Relaxed structures from a DFT study of Fe on Ga's site at the extrinsic stacking fault on (111) in GaAs (F-43m)

They can include metastable forms, forms that only their symmetry keeps from distorting, and reference structures, such as a clean host or a free molecule. Many lattices were held, and may come from another functional. Learned potentials proposed many of the starting structures, and made any amorphous part.

A periodic cell with the fault and a point defect at one site (84 As, 1 Fe and 83 Ga atoms, net moment 5 μB), relaxed in r2SCAN:
168
Lattice="12.0318 -6.9465 0 0 13.8931 0 0 0 22.9622" pbc="T T T"
As 6.016 -3.472 2.435
As 10.029 -3.474 2.434
As 0 0.001 2.405
As 4.008 0.001 2.434
As 8.022 0.001 2.437
As 2.005 3.472 2.435
As 6.017 3.475 2.435
As 10.029 3.477 2.434
As 0.001 6.947 2.435
As 4.012 6.948 2.436
As 8.025 6.949 2.434
As 2.004 10.423 2.434
Ga 8.023 -4.63 3.253
Ga 2 -1.153 3.254
Ga 6.015 -1.156 3.253
Ga 10.028 -1.158 3.253
Ga 0.001 2.31 3.253
Ga 4.011 2.316 3.253
Ga 8.024 2.318 3.253
Ga 2.006 5.788 3.253
Ga 6.019 5.791 3.253
Ga 10.033 5.794 3.254
Ga 0.001 9.264 3.253
Ga 4.01 9.265 3.253
As 8.021 -4.63 5.709
As 2.006 -1.157 5.71
As 6.016 -1.157 5.709
As 10.027 -1.157 5.709
As 0 2.316 5.71
As 4.011 2.316 5.709
As 8.022 2.316 5.709
As 2.006 5.789 5.709
As 6.016 5.789 5.709
As 10.027 5.789 5.71
As 0 9.262 5.709
As 4.011 9.263 5.709
Ga 10.027 -5.788 6.534
Ga 4.012 -2.315 6.534
Ga 8.022 -2.315 6.533
Ga 2.006 1.159 6.533
Ga 6.016 1.158 6.533
Ga 10.027 1.159 6.534
Ga 0.001 4.633 6.533
Ga 4.011 4.632 6.534
Ga 8.021 4.631 6.533
Ga 2.006 8.105 6.533
Ga 6.017 8.105 6.533
Ga 0.001 11.578 6.534
As 10.026 -5.79 9.003
As 4.011 -2.317 9.004
As 8.021 -2.317 9.003
As 2.005 1.157 9.003
As 6.016 1.157 9.003
As 10.026 1.156 9.004
As 0 4.63 9.003
As 4.011 4.63 9.004
As 8.021 4.63 9.003
As 2.005 8.103 9.003
As 6.016 8.104 9.003
As 0 11.576 9.003
Ga 2.005 -1.159 9.824
Ga 6.015 -1.158 9.824
Ga 10.025 -1.159 9.824
Ga -0.001 2.314 9.824
Ga 4.01 2.314 9.824
Ga 8.021 2.314 9.824
Ga 2.005 5.787 9.824
Ga 6.015 5.788 9.824
Ga 10.026 5.788 9.824
Ga 0 9.261 9.824
Ga 4.01 9.261 9.824
Ga 8.021 9.261 9.824
As 2.006 -1.159 12.277
As 6.016 -1.159 12.278
As 10.027 -1.16 12.278
As 0 2.314 12.277
As 4.011 2.314 12.278
As 8.022 2.314 12.278
As 2.006 5.787 12.277
As 6.016 5.787 12.278
As 10.027 5.787 12.277
As 0.001 9.26 12.277
As 4.011 9.26 12.277
As 8.022 9.26 12.278
Ga 10.027 -3.475 13.102
Ga 4.01 -0.002 13.102
Ga 8.021 -0.002 13.101
Ga 2.005 3.471 13.102
Ga 6.016 3.471 13.102
Ga 10.027 3.472 13.102
Ga 0 6.945 13.102
Ga 4.011 6.945 13.102
Ga 8.022 6.944 13.102
Ga 2.005 10.418 13.102
Ga 6.016 10.418 13.101
Ga 0 13.891 13.102
As 6.017 -3.474 15.571
As 10.029 -3.475 15.572
As 0.001 -0.001 15.572
As 4.012 -0.002 15.572
As 8.023 -0.001 15.571
As 2.006 3.472 15.572
As 6.017 3.472 15.571
As 10.028 3.472 15.572
As 0.001 6.945 15.571
As 4.012 6.945 15.572
As 8.023 6.945 15.572
As 2.007 10.419 15.572
Ga 8.023 -4.632 16.391
Ga 2.006 -1.158 16.395
Ga 6.018 -1.159 16.393
Ga 10.028 -1.159 16.392
Ga 0.002 2.313 16.395
Ga 4.012 2.314 16.392
Ga 8.023 2.314 16.393
Ga 2.007 5.788 16.393
Ga 6.017 5.788 16.393
Ga 10.029 5.788 16.395
Ga 0.002 9.261 16.392
Ga 4.012 9.261 16.392
As 8.02 -4.63 18.847
As 6.017 -1.158 18.848
As 10.029 -1.159 18.848
As 4.013 2.316 18.848
As 8.023 2.315 18.848
As 2.007 5.788 18.848
As 6.018 5.788 18.848
As 0.001 9.26 18.848
As 4.012 9.263 18.848
As 2.005 -1.157 18.851
As 0.001 2.313 18.851
As 10.029 5.79 18.851
Ga 10.025 -5.787 19.672
Ga 4.01 -2.314 19.667
Ga 8.023 -2.314 19.666
Ga 2.009 1.159 19.674
Ga 6.018 1.158 19.666
Ga 10.028 1.157 19.665
Ga 0.002 4.629 19.667
Ga 4.013 4.632 19.666
Ga 8.025 4.631 19.667
Ga 2.008 8.104 19.665
Ga 6.017 8.104 19.665
Ga 0.001 11.575 19.673
As 10.047 -5.8 22.131
As 4.008 -2.313 22.123
As 8.021 -2.314 22.122
As 1.979 1.144 22.134
As 6.017 1.159 22.122
As 10.028 1.157 22.122
As 0.001 4.629 22.123
As 4.013 4.632 22.122
As 8.025 4.634 22.123
As 2.006 8.104 22.122
As 6.015 8.107 22.122
As 0.001 11.606 22.133
Ga 6.015 -3.47 22.941
Ga 10.026 -3.478 22.938
Ga 4.006 0.006 22.939
Ga 8.022 0.001 22.944
Ga 2.008 3.468 22.939
Ga 6.019 3.475 22.941
Ga 10.033 3.475 22.939
Ga 0.002 6.945 22.941
Ga 4.011 6.948 22.943
Fe 12.024 6.949 22.942
Ga 8.025 6.952 22.939
Ga 2 10.423 22.939
